Relaxed structures: TiN(001) on TiC(110) (rock salt structure)

The metal film is strained to fit the substrate, and the learned potential PET-MAD placed it. DFT then relaxed the substrate's upper half and the film's two nearest planes, with the rest of the film rigid.

The substrate's slab alone (24 C and 24 Ti atoms), relaxed in r2SCAN+rVV10:
48
Lattice="0 4.3209 0 -12.2212 0 0 0 0 27.5712" pbc="T T F"
C -9.167 2.162 5.5
C -6.112 2.162 5.5
C -3.056 2.162 5.5
C -0.001 2.162 5.5
Ti -9.165 0 5.62
Ti -6.11 0 5.62
Ti -3.055 0 5.62
Ti 0.001 0 5.62
C -10.693 0.001 6.951
C -7.638 0.001 6.951
C -4.583 0.001 6.951
C -1.527 0.001 6.951
Ti -10.694 2.16 6.975
Ti -7.638 2.16 6.975
Ti -4.583 2.16 6.975
Ti -1.528 2.16 6.975
Ti -9.166 0 8.559
Ti -6.111 0 8.559
Ti -3.055 0 8.559
Ti 0 0 8.559
C -9.166 2.16 8.559
C -6.111 2.16 8.559
C -3.055 2.16 8.559
C 0 2.16 8.559
C -10.693 0 10.03
C -7.638 0 10.03
C -4.583 0 10.03
C -1.527 0 10.03
Ti -10.693 2.16 10.003
Ti -7.638 2.16 10.003
Ti -4.583 2.16 10.003
Ti -1.527 2.16 10.003
Ti -9.166 0 11.625
Ti -6.111 0 11.625
Ti -3.055 0 11.625
Ti 0 0 11.625
C -9.166 2.16 11.638
C -6.11 2.16 11.638
C -3.055 2.16 11.638
C 0 2.16 11.638
Ti -10.693 2.16 12.957
Ti -7.638 2.16 12.957
Ti -4.583 2.16 12.957
Ti -1.527 2.16 12.957
C -10.693 0 13.083
C -7.638 0 13.083
C -4.582 0 13.083
C -1.527 0 13.083

The strained film alone (24 N and 24 Ti atoms), relaxed in r2SCAN+rVV10:
48
Lattice="0 4.3209 0 -12.2212 0 0 0 0 27.5712" pbc="T T F"
N -9.118 1.354 15.176
N -5.044 1.354 15.176
N -0.97 1.354 15.176
N -11.155 3.514 15.176
N -7.081 3.514 15.176
N -3.007 3.514 15.176
Ti -11.155 1.354 15.339
Ti -7.081 1.354 15.339
Ti -3.007 1.354 15.339
Ti -9.118 3.514 15.339
Ti -5.044 3.514 15.339
Ti -0.97 3.514 15.339
N -11.155 1.355 17.342
Ti -9.118 1.355 17.346
N -7.081 1.355 17.342
Ti -5.044 1.355 17.346
N -3.007 1.355 17.342
Ti -0.97 1.355 17.346
Ti -11.155 3.515 17.346
N -9.118 3.515 17.342
Ti -7.081 3.515 17.346
N -5.044 3.515 17.342
Ti -3.007 3.515 17.346
N -0.97 3.515 17.342
Ti -11.155 1.354 19.474
N -9.118 1.354 19.474
Ti -7.081 1.354 19.474
N -5.044 1.354 19.474
Ti -3.008 1.354 19.474
N -0.971 1.354 19.474
N -11.155 3.514 19.474
Ti -9.118 3.514 19.474
N -7.081 3.514 19.474
Ti -5.044 3.514 19.474
N -3.008 3.514 19.474
Ti -0.971 3.514 19.474
N -11.155 1.354 21.586
Ti -9.118 1.354 21.586
N -7.081 1.354 21.586
Ti -5.044 1.354 21.586
N -3.008 1.354 21.586
Ti -0.971 1.354 21.586
Ti -11.155 3.514 21.586
N -9.118 3.514 21.586
Ti -7.081 3.514 21.586
N -5.044 3.514 21.586
Ti -3.008 3.514 21.586
N -0.971 3.514 21.586
